Relaxed structures: amorphous SiO2/HfO2 with an oxide layer of 50% Ac and 50% Y

Each slab has the added oxide between SiO2 below and HfO2 above. Learned potentials melted, quenched and relaxed it. DFT then relaxed only its middle, for up to 12 steps.

A slab (Ac4Hf24O108Si24Y4), relaxed in r2SCAN:
164
Lattice="10.5 0 0 0 10.5 0 0 0 29" pbc="T T F"
O 0.125 0.099 5.03
O 0.422 7.996 5.087
O 2.744 9.601 5.237
O 8.546 9.056 5.334
O 8.246 1.367 5.454
Si 1.164 9.407 5.496
O 7.656 3.997 5.639
O 8.871 6.288 5.597
Si 9.131 0.048 5.737
Si 9.46 7.758 5.817
O 4.395 0.877 6.187
O 6.388 6.367 6.174
O 4.925 8.612 6.252
Si 7.792 2.586 6.444
Si 7.702 5.45 6.373
Si 3.871 9.848 6.422
O 3.899 6.18 6.894
Si 5.206 7.167 6.935
O 3.931 3.467 6.998
O 6.352 2.299 7.098
O 1.158 9.436 7.107
Si 4.771 2.083 7.23
O 9.299 10.493 7.366
O 9.624 7.905 7.453
O 8.867 2.793 7.655
Si 3.706 4.853 7.83
Si 10.282 9.322 7.913
O 7.91 5.144 7.979
O 3.472 9.816 8.009
O 2.251 5.004 8.528
O 5.641 7.363 8.5
O 4.45 1.598 8.743
Si 8.786 3.986 8.766
O 4.887 4.884 8.931
Si 3.919 0.162 9.331
O 10.219 4.567 9.251
O 10.157 9.583 9.54
Si 5.235 6.295 9.646
Si 1.278 4.49 9.715
O 1.595 2.937 10.014
O 7.964 3.385 9.988
O 2.547 0.497 10.096
O 4.945 9.898 10.379
O 6.569 6.104 10.523
O 3.925 6.826 10.463
Si 1.772 1.622 10.931
Si 9.711 10.43 10.855
O 8.329 0.847 10.965
O 1.622 5.435 11.002
Si 7.571 2.354 11.135
O 0.312 1.013 11.274
O 6.056 2.119 11.45
Si 3.132 5.883 11.573
O 4.053 4.589 11.704
Si 4.813 9.299 11.921
Si 6.816 6.678 11.983
O 8.355 7.122 12.133
O 9.598 9.416 12.149
O 5.789 7.931 12.245
O 2.449 1.933 12.339
O 3.293 9.213 12.301
O 8.205 3.074 12.524
Y 4.443 2.855 12.805
O 6.597 5.403 13.019
O 2.89 6.601 13.003
Si 9.236 8.087 13.079
O 5.506 10.322 13.084
Si 7.372 4.025 13.621
O 0.008 7.356 13.755
Ac 7.915 0.618 13.879
O 6.256 3.013 14.21
Ac 1.983 8.945 14.245
O 3.089 3.814 14.345
Y 1.535 5.395 14.313
O 8.386 8.677 14.332
Y 1.739 2.182 14.476
O 0.231 3.697 14.52
O 3.562 0.817 14.681
Si 4.836 10.319 14.661
O 8.3 4.61 14.752
O 0.153 0.415 14.911
O 4.305 8.846 15.009
Ac 4.978 6.448 15.076
O 6.104 0.325 15.523
O 8.721 1.851 15.882
O 2.792 6.265 15.937
Y 9.442 7.57 16.125
Hf 9.551 4.159 16.249
O 0.39 5.723 16.224
Si 10.095 1.069 16.303
O 0.852 8.609 16.499
O 0.648 2.315 16.647
O 5.798 4.884 16.657
O 6.348 7.62 16.788
Ac 6.269 2.414 17.045
O 8.55 5.827 16.954
O 10.051 0.183 17.645
Hf 1.827 5.955 17.703
O 8.229 3.573 17.871
Hf 6.836 5.862 18.002
O 8.53 8.183 18.039
O 2.799 4.089 18.064
O 2.873 7.745 18.106
O 7.407 0.397 18.18
O 2.248 0.591 18.288
Hf 6.659 9.013 18.254
Hf 1.26 9.208 18.357
Hf 1.396 2.594 18.544
O 0.258 4.349 18.499
O 0.496 7.157 18.809
O 4.753 2.109 18.953
O 4.889 9.629 19.053
O 5.833 4.58 19.282
O 5.892 7.287 19.265
Hf 8.912 0.51 19.553
O 10.325 2.099 19.641
Hf 9.08 3.827 19.645
Hf 3.719 0.592 19.688
Hf 4.082 4.002 19.697
Hf 3.997 7.709 19.725
Hf 9.342 7.674 19.763
O 10.374 9.47 19.833
O 3.054 5.847 20.042
O 8.333 5.794 19.956
O 7.895 2.25 20.241
O 2.598 2.399 20.231
O 2.627 9.268 20.212
O 7.801 9.256 20.198
O 3.857 0.551 21.83
O 9.109 0.552 21.842
O 3.857 4.058 21.835
O 9.108 4.055 21.843
O 9.11 7.549 21.842
O 3.856 7.551 21.832
O 1.33 0.551 22.028
O 6.582 0.552 22.032
O 1.327 4.055 22.023
O 6.583 4.053 22.032
O 1.327 7.548 22.028
O 6.581 7.553 22.035
Hf 2.446 2.304 22.31
Hf 7.699 2.302 22.323
Hf 2.447 5.802 22.315
Hf 7.699 5.804 22.326
Hf 2.445 9.3 22.312
Hf 7.697 9.303 22.324
Hf 5.107 0.551 23.417
Hf 10.364 0.55 23.423
Hf 5.111 4.053 23.42
Hf 10.365 4.051 23.424
Hf 10.362 7.55 23.426
Hf 5.107 7.552 23.421
O 1.012 2.304 23.839
O 3.814 2.303 23.784
O 6.256 2.302 23.844
O 9.069 2.302 23.797
O 1.011 5.797 23.846
O 3.813 5.811 23.793
O 6.255 5.801 23.848
O 9.066 5.808 23.803
O 1.012 9.299 23.845
O 3.814 9.303 23.785
O 6.256 9.303 23.848
O 9.07 9.304 23.796

A slab (Ac4Hf24O108Si24Y4), relaxed in r2SCAN:
164
Lattice="10.5 0 0 0 10.5 0 0 0 29" pbc="T T F"
O 7.008 1.477 5.122
O 7.602 4.289 5.155
O 7.91 9.407 5.208
O 3.692 1.853 5.323
O 3.615 4.779 5.423
O 8.846 6.849 5.381
O 2.352 7.379 5.498
O 5.194 10.15 5.526
O 0.074 8.82 5.731
O 2.514 9.981 5.824
Si 6.789 10.482 5.767
Si 7.038 2.917 5.892
Si 9.007 8.393 5.933
Si 7.943 5.652 6.028
Si 3.836 0.393 6.076
Si 3.943 3.288 6.077
Si 2.973 6.073 6.245
Si 1.629 8.667 6.219
O 6.534 6.389 6.34
O 5.534 3.272 6.433
O 1.665 5.462 6.997
O 8.116 2.613 7.058
O 2.869 3.189 7.307
O 4.109 6.675 7.251
O 8.678 5.124 7.392
O 6.96 10.434 7.387
O 8.649 8.45 7.532
O 0.127 3.354 7.61
O 3.984 0.674 7.682
Si 5.672 6.67 7.671
Si 1.584 4.051 7.775
O 1.655 8.47 7.845
Si 9.042 3.619 7.906
Si 7.398 9.168 8.308
O 6.181 8.06 8.367
O 5.913 5.393 8.639
Si 2.356 8.246 9.247
Si 3.878 0.327 9.297
O 1.871 4.312 9.346
O 3.581 9.238 9.427
O 8.797 3.699 9.512
O 2.874 6.768 9.516
O 5.607 2.964 9.645
O 7.86 9.494 9.801
O 5.408 0.392 9.874
Si 5.593 4.544 9.973
O 1.128 8.589 10.207
Si 2.637 5.382 10.288
O 2.982 1.141 10.366
O 7.585 1.489 10.632
Si 5.97 1.71 10.603
O 4.173 4.883 10.681
Si 8.285 0.057 10.943
O 9.917 0.149 10.884
Si 8.435 4.431 10.902
O 9.171 5.878 11.043
O 6.816 4.709 11.061
Si 0.433 9.441 11.316
O 1.728 5.617 11.55
O 5.379 1.814 12.14
O 9.943 8.344 12.05
O 8.869 3.488 12.156
Si 9.183 6.922 12.286
O 1.404 10.038 12.436
O 7.83 10.131 12.43
Y 2.752 1.317 12.587
O 7.618 7.281 12.594
Y 6.051 0.09 13.562
Y 1.558 5.413 13.567
O 9.865 6.342 13.616
Si 9.02 3.206 13.74
O 2.653 3.388 13.766
O 5.521 8.454 13.909
O 3.628 6.123 13.998
Si 6.94 7.66 14.001
O 10.481 3.761 14.228
Ac 5.17 4.041 14.191
O 8.802 1.669 14.252
Ac 9.982 9.966 14.289
O 4.141 0.942 14.374
O 1.293 1.052 14.523
O 7.867 3.938 14.635
O 6.514 6.301 14.8
O 7.938 8.465 15.015
Hf 1.46 2.712 15.345
Hf 4.584 7.003 15.454
O 6.374 0.202 15.706
O 1.054 6.056 15.689
Ac 8.974 5.796 15.955
O 0.783 8.784 16.069
O 5.743 2.72 16.239
Hf 4.511 1.129 16.328
O 4.649 5.268 16.347
Y 7.946 2.165 16.384
Si 1.422 7.37 16.502
O 3.014 2.551 16.641
O 3.018 7.544 16.72
O 9.213 10.352 16.745
O 0.086 2.938 16.854
O 5.533 8.21 16.982
Hf 7.335 9.405 17.023
O 3.55 10.162 17.446
O 8.186 4.044 17.559
O 8.581 7.814 17.573
O 0.626 7.239 17.939
O 7.269 0.816 17.993
Hf 0.054 9.487 18.069
Ac 4.199 4.101 18.346
Hf 4.082 8.379 18.413
O 0.906 0.764 18.504
O 4.655 1.485 18.673
Hf 0.705 2.955 18.734
O 1.513 4.862 18.848
O 2.027 8.895 19.115
O 6.8 9.128 19.129
Hf 2.828 0.53 19.245
O 3.564 6.584 19.338
O 2.493 2.491 19.546
Hf 7.895 4.126 19.502
O 6.958 5.906 19.452
Hf 8.098 7.563 19.503
Hf 6.246 0.726 19.607
Hf 1.468 6.691 19.63
O 6.521 2.767 19.849
O 9.595 9.183 19.799
O 9.594 2.874 19.891
O 9.72 6.187 19.993
O 4.441 9.757 19.97
O 2.931 0.804 21.592
O 8.181 0.787 21.591
O 2.932 4.298 21.585
O 8.181 4.288 21.586
O 2.931 7.806 21.589
O 8.181 7.791 21.59
O 0.21 0.797 21.788
O 5.46 0.795 21.785
O 0.21 4.295 21.787
O 5.46 4.295 21.781
O 0.208 7.8 21.789
O 5.46 7.798 21.783
Hf 4.345 2.546 22.07
Hf 9.596 2.545 22.073
Hf 4.348 6.047 22.067
Hf 9.598 6.044 22.072
Hf 4.344 9.547 22.074
Hf 9.594 9.547 22.076
Hf 1.681 0.8 23.179
Hf 6.93 0.79 23.176
Hf 1.686 4.298 23.174
Hf 6.933 4.29 23.171
Hf 1.683 7.801 23.176
Hf 6.931 7.791 23.174
O 8.225 2.539 23.544
O 2.978 2.553 23.547
O 8.23 6.035 23.544
O 2.981 6.05 23.54
O 2.976 9.552 23.549
O 0.535 2.55 23.604
O 5.784 2.543 23.598
O 0.54 6.049 23.598
O 5.787 6.044 23.595
O 5.783 9.543 23.602
O 8.225 9.536 23.55
O 0.533 9.552 23.605

A slab (Ac4Hf24O108Si24Y4), relaxed in r2SCAN:
164
Lattice="10.5 0 0 0 10.5 0 0 0 30" pbc="T T F"
O 0.666 5.363 5.407
O 9.705 2.914 5.489
O 4.953 0.424 5.848
O 2.442 7.147 5.777
O 10.183 0.298 5.916
O 7.594 1.298 5.927
O 0.193 8.203 6.013
O 2.316 9.972 6.014
Si 10.303 4.247 6.223
Si 0.956 6.766 6.23
Si 9.18 1.547 6.266
O 4.221 5.457 6.255
O 5.508 2.968 6.383
Si 6.073 1.426 6.53
O 6.653 5.391 6.521
O 4.506 8.368 6.476
Si 0.749 9.684 6.479
Si 3.874 9.891 6.55
O 9.153 5.271 6.681
Si 3.725 6.947 6.713
Si 5.353 4.503 6.9
O 0.578 3.699 7.544
Si 7.882 5.614 7.526
O 0.909 6.389 7.83
O 9.308 1.839 7.864
O 6.154 0.969 8.095
O 0.769 9.697 8.113
O 3.804 10.355 8.114
O 7.91 7.113 8.177
O 3.369 6.848 8.309
O 5.13 4.514 8.521
Si 10.492 2.656 8.639
O 7.689 4.542 8.747
O 1.204 1.643 9.017
Si 2.011 6.292 9.015
Si 4.909 0.551 9.064
O 4.185 2.112 9.413
Si 0.782 0.108 9.48
O 2.706 4.649 9.452
Si 4.076 3.743 9.574
O 9.969 3.502 9.883
Si 7.749 7.324 9.854
Si 6.651 4.699 10.039
O 9.836 0.298 10.233
O 6.547 6.293 10.282
O 7.332 8.81 10.271
O 1.553 6.921 10.358
O 5.196 10.209 10.352
O 1.77 9.926 10.527
O 5.269 4.035 10.744
O 9.034 6.889 10.774
O 7.361 0.823 11.148
O 7.658 3.966 11.18
Si 6.53 9.873 11.23
Si 9.278 3.617 11.316
Si 8.973 0.664 11.576
Si 2.027 6.937 11.928
O 9.341 2.198 12.07
O 9.949 4.825 12.121
O 2.939 8.246 12.142
Si 2.238 9.742 12.092
Si 9.639 6.435 12.238
O 3.329 0.444 12.269
O 2.637 5.541 12.378
O 0.552 7.198 12.587
Y 6.209 2.854 12.687
O 6.132 9.521 12.712
O 8.956 10.086 12.713
O 4.036 2.905 12.965
O 1.17 9.861 13.241
Si 3.207 1.563 13.412
O 8.883 6.737 13.602
O 1.796 2.261 13.769
Hf 2.62 4.32 13.978
O 6.175 4.36 14.197
Y 9.93 8.99 14.282
O 6.965 1.822 14.365
O 4.028 0.933 14.705
Y 6.256 10.232 14.728
O 0.903 4.745 14.81
O 3.552 5.732 15.04
Hf 5.495 5.928 15.315
Hf 9.599 5.512 15.467
O 8.98 3.503 15.591
O 5.804 7.902 15.71
O 7.99 9.521 15.661
O 7.593 5.801 15.771
O 3.137 3.165 15.865
Hf 6.982 3.32 15.882
Ac 0.569 2.038 16.021
O 0.153 10.218 15.973
O 9.594 7.579 16.104
Si 3.963 1.776 16.195
O 5.542 1.916 16.54
Hf 7.612 7.704 16.665
O 5.529 4.678 16.812
O 3.027 0.878 17.118
O 10.326 5.405 17.273
Ac 2.409 5.158 17.468
Hf 9.928 9.45 17.652
O 7.693 3.537 18.098
O 0.663 3.205 18.232
O 7.172 6.416 18.292
O 8.062 8.816 18.327
O 3.982 6.955 18.486
O 0.885 8.431 18.452
O 9.841 0.659 18.614
Hf 9.5 4.305 18.813
Ac 3.775 9.556 18.808
Hf 6.056 4.67 18.899
O 4.119 4.13 18.991
O 5.309 0.885 19.261
O 1.854 5.78 19.776
Ac 7.549 1.075 19.925
O 9.437 6.017 19.859
O 2.712 0.768 19.95
Y 0.833 1.824 20.004
Hf 7.56 7.473 20.032
Hf 4.093 2.3 20.115
Hf 0.57 7.312 20.108
Hf 3.747 6.384 20.319
O 9.43 3.105 20.441
O 5.837 5.978 20.388
O 6.019 3.186 20.482
O 6.115 8.748 20.51
O 2.548 8.171 20.591
O 9.381 8.523 20.589
O 2.394 3.25 20.676
O 0.681 2.031 22.215
O 4.184 2.028 22.21
O 7.683 2.032 22.21
O 0.69 7.281 22.197
O 4.184 7.28 22.208
O 7.683 7.282 22.201
O 0.689 4.556 22.399
O 4.187 4.556 22.4
O 7.687 4.559 22.398
O 0.687 9.811 22.394
O 4.188 9.807 22.407
O 7.685 9.809 22.401
Hf 2.437 3.44 22.694
Hf 5.937 3.442 22.689
Hf 9.436 3.444 22.695
Hf 2.436 8.693 22.686
Hf 5.937 8.694 22.691
Hf 9.437 8.697 22.68
Hf 0.686 0.776 23.795
Hf 4.187 0.779 23.796
Hf 7.687 0.78 23.794
Hf 0.69 6.033 23.783
Hf 4.188 6.027 23.791
Hf 7.688 6.032 23.786
O 2.436 2.073 24.17
O 5.934 2.073 24.165
O 9.43 2.076 24.172
O 2.439 4.882 24.215
O 5.938 4.88 24.214
O 9.438 4.887 24.213
O 2.431 7.325 24.161
O 5.94 7.322 24.163
O 9.438 7.327 24.151
O 2.433 10.13 24.214
O 5.939 10.131 24.222
O 9.439 10.132 24.211

A slab (Ac4Hf24O108Si24Y4), relaxed in r2SCAN:
164
Lattice="10.5 0 0 0 10.5 0 0 0 30" pbc="T T F"
O 9.567 7.525 5.314
O 6.724 8.22 5.293
O 1.742 6.793 5.77
O 4.538 7.1 5.814
Si 8.147 7.855 6.082
Si 5.357 8.448 6.231
Si 0.199 6.823 6.292
O 7.968 3.675 6.463
O 10.166 5.298 6.542
Si 3.17 6.574 6.542
O 4.016 9.436 6.573
O 5.403 3.307 6.743
O 6.979 1.038 6.755
O 3.407 5.007 6.794
O 7.877 6.436 6.927
O 8.493 9.266 6.864
Si 6.842 2.643 7.091
Si 8.683 5.002 7.148
O 6.141 8.973 7.588
Si 7.304 10.127 7.576
Si 4.506 4.257 7.709
O 0.11 7.643 7.694
O 3.148 7.397 7.947
Si 3.329 9.028 8.022
O 1.824 9.548 8.271
O 5.345 5.358 8.623
O 6.963 2.756 8.701
O 3.683 3.305 8.721
O 8.854 4.557 8.722
Si 0.592 8.653 8.858
O 7.638 0.006 9.102
O 9.391 1.949 9.348
O 4.172 9.455 9.337
O 10.077 9.801 9.342
Si 8.348 3.207 9.476
Si 9.031 0.411 9.784
Si 5.245 5.694 10.223
Si 3.606 3.14 10.335
O 0.95 7.921 10.255
O 6.629 8.392 10.514
Si 5.044 8.72 10.526
O 4.222 1.683 10.668
O 6.743 5.841 10.739
O 4.432 7.122 10.702
O 9.038 7.154 10.739
O 4.413 4.477 10.923
O 2.138 3.248 11.031
O 8.144 3.441 11.056
O 8.758 0.314 11.338
Si 7.504 7.195 11.278
Si 10.394 7.681 11.503
O 4.788 9.721 11.779
Si 4.103 0.719 11.995
O 2.506 0.263 12.163
O 10.436 3.974 12.275
O 9.857 8.94 12.441
Si 8.934 3.384 12.469
Si 1.485 3.576 12.504
O 0.719 6.8 12.545
Si 9.322 0.046 12.835
Y 3.183 6.567 12.88
O 7.497 7.238 12.858
O 9.17 1.865 13.05
O 4.626 1.563 13.23
O 2.404 4.63 13.283
Si 1.783 0.676 13.542
O 1.628 2.302 13.533
O 8.037 4.036 13.662
O 0.249 0.144 13.792
O 4.971 5.76 13.901
O 8.079 10.323 13.94
O 2.498 7.844 14.399
Y 7.28 6.062 14.642
Ac 4.324 3.53 14.674
Ac 0.02 7.831 14.794
O 2.589 0.232 14.857
Y 8.253 2.171 15.034
Si 7.44 9.674 15.34
O 7.856 8.156 15.48
O 9.455 5.884 15.638
Y 3.84 8.896 15.658
O 5.863 9.929 15.757
O 6.201 2.377 15.948
O 9.924 2.65 16.186
O 8.028 0.331 16.375
O 6.268 5.381 16.602
Ac 1.218 1.107 16.699
O 4.06 6.978 16.74
O 2.971 3.143 16.768
O 10.451 9.31 17.011
Hf 6.34 1.036 17.341
O 3.007 9.737 17.42
Ac 10.062 4.57 17.5
Si 5.238 6.232 17.474
O 7.654 2.238 18.444
O 4.973 2.401 18.617
O 5.828 7.294 18.613
O 1.185 2.699 18.707
Hf 2.999 3.613 18.656
O 4.769 5.089 18.705
O 1.764 5.291 18.667
O 5.325 10.305 18.812
O 8.088 4.974 18.905
Hf 9.988 9.297 18.874
O 8.172 10.312 18.944
O 1.148 0.13 19.061
Hf 6.508 3.728 19.17
Hf 2.677 9.227 19.24
O 8.611 7.823 19.324
O 0.977 8.032 19.509
Hf 6.767 8.925 19.514
O 3.356 7.551 20.138
Hf 4.816 1.186 20.401
Hf 8.28 1.281 20.441
O 3.073 2.321 20.363
Hf 8.253 6.225 20.448
Hf 1.568 6.272 20.359
Hf 1.052 1.588 20.454
Hf 4.906 6.376 20.479
O 9.809 2.516 20.553
O 6.515 2.412 20.73
O 10.152 5.584 20.79
O 3.265 10.289 20.844
O 6.509 5.016 20.874
O 3.2 5.115 20.935
O 9.972 10.428 20.882
O 6.553 7.586 20.974
O 6.579 10.343 20.987
O 1.335 1.04 22.57
O 4.846 1.041 22.567
O 8.34 1.047 22.567
O 1.343 6.289 22.562
O 4.838 6.292 22.564
O 8.339 6.295 22.561
O 1.341 3.76 22.758
O 4.839 3.762 22.754
O 8.34 3.767 22.762
O 1.338 9.012 22.759
O 4.839 9.014 22.764
O 8.339 9.017 22.758
Hf 3.09 4.878 23.045
Hf 6.589 4.881 23.044
Hf 10.091 4.879 23.045
Hf 3.089 10.126 23.05
Hf 6.589 10.133 23.052
Hf 10.089 10.132 23.051
Hf 4.84 2.295 24.149
Hf 1.338 7.54 24.148
Hf 8.338 7.545 24.146
Hf 1.339 2.293 24.153
Hf 8.339 2.294 24.153
Hf 4.838 7.541 24.151
O 3.091 0.998 24.519
O 6.593 1 24.527
O 10.087 0.999 24.528
O 3.089 6.246 24.52
O 6.588 6.249 24.519
O 10.091 6.248 24.516
O 3.09 3.44 24.575
O 6.587 3.443 24.574
O 10.09 3.442 24.576
O 3.086 8.688 24.578
O 6.589 8.69 24.577
O 10.087 8.69 24.575

A slab (Ac4Hf24O108Si24Y4), relaxed in r2SCAN:
164
Lattice="10.5 0 0 0 10.5 0 0 0 30" pbc="T T F"
O 8.241 4.316 5.403
O 5.349 4.508 5.536
O 0.232 5.026 5.522
O 10.277 2.437 5.925
O 2.716 5.594 5.936
O 0.695 7.567 5.993
Si 9.689 3.949 6.109
Si 6.854 4.629 6.218
O 0.072 10.287 6.171
Si 1.188 6.043 6.34
O 8.18 1.117 6.365
O 2.595 9.152 6.352
Si 3.985 4.705 6.461
O 5.634 1.477 6.585
Si 9.772 1.103 6.723
O 3.477 3.138 6.7
O 6.851 6.189 6.728
Si 0.996 9.025 6.659
O 5.046 8.304 7.164
Si 7.044 1.832 7.28
Si 4.295 1.884 7.397
O 6.988 3.467 7.369
Si 3.743 9.258 7.501
O 3.729 0.395 7.714
O 9.613 4.097 7.736
O 4.532 5.652 7.712
Si 5.669 6.847 7.667
O 0.929 5.877 7.951
O 0.747 9.041 8.27
O 9.845 1.242 8.374
O 7.288 1.22 8.776
O 4.702 2.615 8.781
Si 10.188 5.199 8.774
O 8.379 9.141 8.815
O 3.22 8.6 8.894
O 8.946 6.193 9.059
O 6.398 7.083 9.092
Si 8.592 0.307 9.188
Si 7.982 7.577 9.372
Si 1.75 8.842 9.538
O 0.343 4.532 10.112
Si 4.315 3.008 10.29
O 3.002 3.999 10.331
O 1.924 10.184 10.386
O 1.187 7.685 10.527
O 8.652 0.426 10.79
O 1.252 2.087 10.769
Si 1.494 3.686 10.881
O 3.827 1.611 10.993
O 5.596 3.679 10.99
O 8.01 7.812 10.96
Si 2.346 0.975 11.219
O 7.723 5.274 11.6
O 7.906 2.737 11.907
Si 6.844 3.968 12.013
Si 8.258 6.71 12.118
Si 0.853 7.422 12.103
Si 8.22 1.165 12.198
O 9.88 6.789 12.337
O 1.44 3.866 12.502
O 1.907 6.388 12.744
O 2.347 0.576 12.79
O 0.995 8.812 12.912
O 6.974 0.562 13.061
O 9.497 0.925 13.167
O 7.494 7.192 13.439
O 6.241 4.167 13.494
Si 1.747 5.035 13.631
Si 2.109 9.729 13.698
O 3.406 8.918 14.166
O 3.05 4.716 14.487
Ac 8.187 9.375 14.536
O 0.421 4.926 14.56
Ac 0.181 2.206 14.698
Ac 5.886 2.078 14.935
Y 6.054 6.113 14.854
O 1.366 10.355 14.971
O 8.184 2.472 15.579
O 6.068 8.271 15.716
O 7.891 5.822 15.943
O 4.082 6.579 15.959
O 4.222 0.296 16.105
O 3.123 2.657 16.072
O 9.83 8.175 16.084
Hf 4.09 8.641 16.081
O 9.827 0.486 16.211
O 5.565 4.273 16.275
Y 10.049 5.974 16.255
O 7.151 0.013 16.44
Hf 3.513 4.72 16.51
Hf 0.647 9.529 16.714
O 2.195 8.247 16.93
Si 3.39 1.355 17.011
Hf 8.356 1.355 17.266
O 1.591 4.886 17.267
O 1.971 0.681 17.511
O 9.285 4.305 17.484
Hf 7.263 4.665 17.484
Y 6.791 8.705 17.901
O 7.067 2.714 18.095
O 6.252 6.392 18.074
O 4.684 9.034 18.236
O 4.232 1.909 18.291
O 10.04 2.111 18.527
Hf 0.366 3.99 18.741
O 3.803 5.497 18.675
O 10.478 6.151 18.745
Y 2.08 6.924 18.679
O 0.178 9.631 18.722
O 7.969 0.052 19.077
Hf 1.068 0.955 19.381
O 8.098 7.83 19.543
O 1.932 2.881 19.561
O 7.455 4.977 19.721
Hf 5.416 5.87 19.809
O 2.545 8.314 20.102
Hf 3.869 2.315 20.206
Hf 4.077 9.388 20.199
Hf 9.272 9.375 20.196
O 2.773 0.549 20.334
Hf 9.119 6.158 20.261
Ac 7.631 2.368 20.373
O 10.11 4.311 20.604
O 5.289 0.843 20.749
O 5.157 3.945 20.678
O 5.263 7.685 20.704
O 10.201 0.644 20.821
O 10.293 7.719 20.851
O 3.83 2.445 22.41
O 9.08 2.439 22.411
O 3.829 5.94 22.41
O 9.079 5.943 22.41
O 3.828 9.439 22.409
O 9.079 9.441 22.412
O 1.11 2.44 22.607
O 6.358 2.44 22.608
O 1.108 5.936 22.607
O 6.358 5.942 22.606
O 1.106 9.439 22.607
O 6.359 9.441 22.607
Hf 5.247 0.69 22.891
Hf 10.495 0.69 22.893
Hf 5.244 4.191 22.894
Hf 10.495 4.188 22.894
Hf 5.244 7.692 22.892
Hf 10.494 7.687 22.893
Hf 2.582 2.44 23.997
Hf 7.832 2.44 23.997
Hf 2.582 5.937 23.997
Hf 7.83 5.941 23.996
Hf 2.581 9.438 23.994
Hf 7.832 9.44 23.998
O 1.437 0.69 24.42
O 3.878 0.692 24.362
O 6.686 0.69 24.422
O 9.129 0.693 24.369
O 1.435 4.188 24.423
O 3.878 4.193 24.369
O 6.685 4.192 24.421
O 9.126 4.191 24.365
O 1.437 7.688 24.417
O 3.879 7.69 24.367
O 6.687 7.693 24.42
O 9.13 7.691 24.369

A slab (Ac4Hf24O108Si24Y4), relaxed in r2SCAN:
164
Lattice="10.5 0 0 0 10.5 0 0 0 30" pbc="T T F"
O 6.974 1.133 5.45
O 4.211 0.313 5.631
O 9.504 0.503 5.641
O 8.792 3.213 5.64
O 1.548 0.157 5.675
Si 8.408 1.641 6.039
O 10.424 8.464 6.168
Si 5.689 0.572 6.301
Si 2.854 0.858 6.347
O 9.564 5.928 6.289
Si 0.152 10.073 6.334
O 3.076 2.492 6.422
Si 8.686 4.574 6.586
O 7.142 5.053 6.567
O 6.045 9.573 6.795
Si 9.586 7.378 7.066
O 4.683 4.481 7.184
O 8.088 7.968 7.165
O 5.433 1.809 7.338
Si 4.251 2.934 7.484
Si 5.97 5.375 7.631
O 8.391 1.663 7.674
O 5.741 6.997 7.71
Si 6.633 8.383 7.708
O 2.651 0.529 7.957
O 0.504 2.255 8.012
O 0.215 10.229 7.97
O 9.149 4.119 8.079
Si 9.465 2.589 8.476
Si 1.196 0.878 8.591
O 10.138 7.206 8.599
O 3.826 2.789 9.023
O 6.43 4.784 9.067
O 6.766 9.087 9.15
O 2.126 6.354 9.552
Si 0.656 7.045 9.802
O 5.286 0.706 10.028
O 9.484 2.539 10.106
O 1.045 1.004 10.217
Si 4.462 2.058 10.374
Si 6.332 9.992 10.414
O 1.002 8.497 10.468
Si 5.871 4.736 10.553
O 4.672 5.846 10.585
Si 3.102 6.059 10.843
O 7.709 0.248 10.867
O 5.391 3.254 11.01
O 10.393 6.194 10.972
Si 0.054 1.927 11.184
O 7.156 5.163 11.41
O 3.377 1.659 11.521
O 2.589 4.726 11.548
O 5.859 9.008 11.569
O 2.898 7.322 11.874
Si 1.713 8.441 11.923
O 0.894 2.96 12.113
O 9.697 1.083 12.285
Si 8.267 0.313 12.37
O 2.258 9.837 12.392
Si 10.285 6.376 12.569
Si 3.072 0.694 12.814
Si 1.791 4.138 12.821
O 0.516 7.84 12.948
Si 7.587 5.173 12.957
O 8.726 6.435 13.068
O 8.538 9.393 13.084
O 4.548 0.179 13.307
O 7.086 0.954 13.329
O 0.647 5.24 13.328
O 8.295 3.901 13.535
O 6.186 5.695 13.679
Ac 6.392 8.251 13.665
O 2.231 1.318 13.995
O 2.912 4 14.014
Si 5.723 0.836 14.209
O 5.347 2.277 14.796
Y 9.919 8.992 14.823
Hf 4.897 4.555 14.939
O 5.902 10.239 15.423
Y 8.968 3.883 15.584
O 8.055 8.193 15.554
Y 2.324 2.425 15.833
O 6.647 4.256 15.882
O 0.631 3.786 16.023
O 1.101 8.159 15.989
O 10.408 0.025 16.217
O 4.363 5.948 16.181
O 8.19 1.994 16.548
O 9.07 5.789 16.543
O 3.369 0.391 16.594
O 4.203 3.476 16.655
Hf 6.225 2.449 16.763
Hf 1.762 9.781 17.051
Ac 0.887 5.995 17.212
Hf 7.997 7.329 17.312
Hf 5.015 9.792 17.358
O 3.44 8.487 17.613
Hf 9.764 1.319 17.74
O 1.31 1.421 17.741
Hf 4.665 5.086 18.047
O 5.793 1.013 18.076
O 6.675 8.868 18.11
O 6.399 6.324 18.272
O 9.667 7.706 18.25
O 6.158 3.626 18.399
O 9.693 3.166 18.528
O 3.205 3.828 19.031
O 3.182 6.309 19.044
O 1.586 9.599 19.057
O 9.174 0.132 19.187
O 4.361 9.983 19.463
Ac 2.927 1.468 19.643
O 0.678 5.338 19.728
Hf 3.182 8.283 19.694
Y 10.166 8.781 20.052
Hf 6.59 6.684 20.242
Ac 6.789 10.405 20.187
Hf 6.498 3.586 20.345
Hf 9.785 3.974 20.268
O 8.018 5.13 20.334
O 5.192 5.157 20.339
Hf 2.478 4.892 20.463
O 5.037 2.275 20.822
O 8.203 2.515 20.814
O 1.272 3.028 20.817
O 1.516 7.73 20.819
O 4.941 7.793 20.774
O 8.095 8.008 20.754
O 3.044 3.95 22.442
O 6.555 3.948 22.445
O 10.052 3.949 22.445
O 3.048 9.197 22.437
O 6.556 9.197 22.439
O 10.05 9.198 22.438
O 3.046 1.421 22.637
O 6.552 1.42 22.634
O 10.048 1.421 22.64
O 3.05 6.67 22.638
O 6.548 6.668 22.634
O 10.047 6.669 22.638
Hf 1.298 2.537 22.929
Hf 4.799 2.534 22.921
Hf 8.3 2.538 22.927
Hf 1.298 7.784 22.919
Hf 4.8 7.784 22.922
Hf 8.299 7.786 22.92
Hf 3.047 5.198 24.029
Hf 6.548 5.2 24.028
Hf 10.048 5.199 24.031
Hf 3.047 10.445 24.024
Hf 6.551 10.449 24.024
Hf 10.048 10.446 24.025
O 4.799 1.093 24.447
O 1.3 3.902 24.405
O 4.795 3.903 24.393
O 8.303 3.903 24.403
O 1.301 9.149 24.394
O 4.8 9.152 24.393
O 8.302 9.152 24.395
O 1.297 1.092 24.455
O 8.298 1.095 24.454
O 1.297 6.345 24.452
O 4.8 6.346 24.455
O 8.295 6.347 24.452
